Relaxed structures: In0.4375Ga0.5625As/Al0.25Ga0.75As0.625Sb0.375 on GaAs(001)

Each layer is strained to the substrate's lattice, and an alloy is one quasirandom cell.

Bulk Al0.25Ga0.75As0.625Sb0.375, strained in its (001) plane (4 Al, 10 As, 12 Ga and 6 Sb atoms), relaxed in r2SCAN+rVV10:
32
Lattice="7.9917 0 0 0 7.9917 0 0 0 11.9795" pbc="T T T"
Ga 3.999 3.898 0.643
Ga 7.989 3.891 0.648
Ga 0.112 0.072 0.785
Al 3.876 0.101 0.778
As 2.002 0.038 2.319
Sb 5.995 0.021 2.29
Sb 1.997 3.977 2.272
Sb 5.995 3.967 2.279
Ga 1.994 1.923 3.839
Ga 1.996 6.088 3.804
Al 5.995 5.991 3.924
Al 5.996 1.996 3.958
As 0.038 1.972 5.298
As 3.958 1.968 5.295
As 0.038 6.026 5.302
As 3.959 6.024 5.301
Ga 0.103 3.984 6.673
Ga 3.899 3.98 6.673
Ga 0.012 0.02 6.771
Al 3.982 0.017 6.763
As 2 0.034 8.19
As 5.99 0.055 8.177
As 1.998 3.953 8.181
Sb 6 3.971 8.2
Ga 1.996 5.985 9.511
Ga 5.995 6.119 9.621
Ga 1.992 1.991 9.687
Ga 5.999 1.899 9.79
As 0.034 1.94 11.185
As 3.96 1.951 11.17
Sb 0.037 6.019 11.174
Sb 3.956 6.029 11.171

A superlattice of the two layers (7 Al, 39 As, 31 Ga, 10 In and 9 Sb atoms), relaxed in r2SCAN:
96
Lattice="7.9917 0 0 0 7.9917 0 0 0 36.0476" pbc="T T T"
Ga 3.987 4.025 0.742
In 0.004 4.029 0.762
Ga 4.003 7.965 0.809
In 7.973 7.959 0.793
As 5.884 4.003 2.285
As 2.104 4.087 2.256
As 2.082 7.901 2.292
As 5.9 -0.001 2.354
Ga 5.933 2.025 3.747
Ga 5.944 5.973 3.741
In 2.039 2.013 3.797
Ga 2.05 5.978 3.764
As 7.985 5.914 5.102
As 7.866 2.095 5.219
As 4.007 5.989 5.236
As 4.109 1.995 5.351
Ga 4.025 4.027 6.696
Ga 7.944 4.042 6.679
Ga 4.042 7.953 6.702
In 7.954 7.963 6.706
As 1.999 3.999 8.04
As 2.113 0.005 8.147
As 5.973 4.099 8.165
As 5.885 7.893 8.27
In 2.08 2.035 9.745
In 5.935 2.028 9.748
In 2.066 5.965 9.739
Ga 5.933 5.967 9.735
As 7.887 5.981 11.138
As 0.011 2.005 11.268
As 4.111 5.962 11.373
As 4.011 2.018 11.506
In 7.938 4.037 12.839
Ga 4.043 7.948 12.837
In 7.954 7.945 12.811
Ga 4.052 4.031 12.892
As 2.079 4.115 14.299
As 2.09 7.869 14.278
As 5.91 7.986 14.416
As 5.916 3.996 14.477
In 2.024 1.994 15.768
Ga 2.034 5.995 15.821
Ga 5.954 1.969 15.867
Ga 5.963 6.018 15.869
As 0.021 6.021 17.236
As 7.927 1.969 17.31
As 3.976 6.013 17.304
As 4.05 1.974 17.38
Ga 7.978 4.015 18.647
Ga 4.01 4.013 18.704
Ga 0.056 7.972 18.753
Al 3.915 7.971 18.777
Sb 1.982 4.006 20.282
Sb 6.011 4.026 20.319
As 1.987 7.982 20.266
Sb 5.994 7.959 20.33
Ga 1.988 1.898 21.79
Ga 1.988 6.096 21.829
Al 5.998 1.997 21.93
Al 5.998 5.993 22.009
As 0.04 1.965 23.277
As 3.952 1.959 23.269
As 0.049 6.029 23.345
As 3.943 6.024 23.338
Ga 0.107 3.968 24.675
Ga 3.892 3.962 24.678
Ga 0.014 0.034 24.782
Al 3.978 0.028 24.775
As 1.996 0.041 26.204
As 5.992 0.061 26.187
As 1.994 3.945 26.192
Sb 6.001 3.965 26.203
Ga 1.988 5.984 27.519
Ga 6.001 6.119 27.63
Ga 1.986 1.992 27.699
Ga 6.006 1.9 27.804
As 0.039 1.944 29.212
As 3.957 1.947 29.162
Sb 0.039 6.019 29.206
Sb 3.954 6.029 29.17
Ga 4 3.889 30.607
Ga 7.99 3.886 30.67
Ga 0.125 0.08 30.803
Al 3.864 0.107 30.751
Sb 5.971 0.045 32.262
As 2.029 0.052 32.341
Sb 5.965 3.946 32.267
Sb 2.03 3.965 32.266
Ga 2.05 6.073 33.797
Ga 2.047 1.941 33.884
Al 5.959 6.001 33.857
Al 5.957 1.988 33.973
As 0.013 6.009 35.144
As 0.026 1.984 35.238
As 4 6.02 35.336
As 3.978 1.976 35.422
